Relaxed structures: Fr2CoF6

The amount of Cs in Fr2CoF6 was varied, by putting it in place of one Fr atom in cells of 36 and 18 atoms. In each cell the atoms and the lattice relaxed.

Fr2CoF6 (Fm-3m), spin-polarized, relaxed in PBEsol (VASP) (doubtful):
{"group": "Fm-3m", "cell": {"a": 8.977}, "sites": [["Co", "4a", 0, 0, 0], ["F", "24e", 0, 0, 0.1999], ["Fr", "8c", 0.25, 0.25, 0.25]]}

Cs substituting for Fr in Fr2CoF6 (Fm-3m), 12.5% Cs, spin-polarized, relaxed in PBEsol (VASP) (doubtful):
{"group": "P-43m", "cell": {"a": 8.957}, "sites": [["Co", "4e", 0.2489, 0.2489, 0.2489], ["Cs", "1a", 0, 0, 0], ["F", "12i", 0.0487, 0.2487, 0.2487], ["F", "12i", 0.2493, 0.2493, 0.4493], ["Fr", "1b", 0.5, 0.5, 0.5], ["Fr", "3c", 0, 0.5, 0.5], ["Fr", "3d", 0, 0, 0.5]]}

Cs substituting for Fr in Fr2CoF6 (Fm-3m), 25% Cs, spin-polarized, relaxed in r2SCAN (VASP):
{"group": "P-4m2", "cell": {"a": 6.395, "c": 9.032}, "sites": [["Co", "2g", 0, 0.5, 0.2514], ["Cs", "1d", 0, 0, 0.5], ["F", "2g", 0, 0.5, 0.0458], ["F", "2g", 0, 0.5, 0.4569], ["F", "8l", 0.2047, 0.2943, 0.2514], ["Fr", "1a", 0, 0, 0], ["Fr", "1b", 0.5, 0.5, 0], ["Fr", "1c", 0.5, 0.5, 0.5]]}

Cs substituting for Fr in Fr2CoF6 (Fm-3m), 25% Cs, spin-polarized, relaxed in PBEsol (VASP) (doubtful):
{"group": "P-4m2", "cell": {"a": 6.316, "c": 8.931}, "sites": [["Co", "2g", 0, 0.5, 0.2523], ["Cs", "1d", 0, 0, 0.5], ["F", "2g", 0, 0.5, 0.0513], ["F", "2g", 0, 0.5, 0.4531], ["F", "8l", 0.2005, 0.2987, 0.2526], ["Fr", "1a", 0, 0, 0], ["Fr", "1b", 0.5, 0.5, 0], ["Fr", "1c", 0.5, 0.5, 0.5]]}
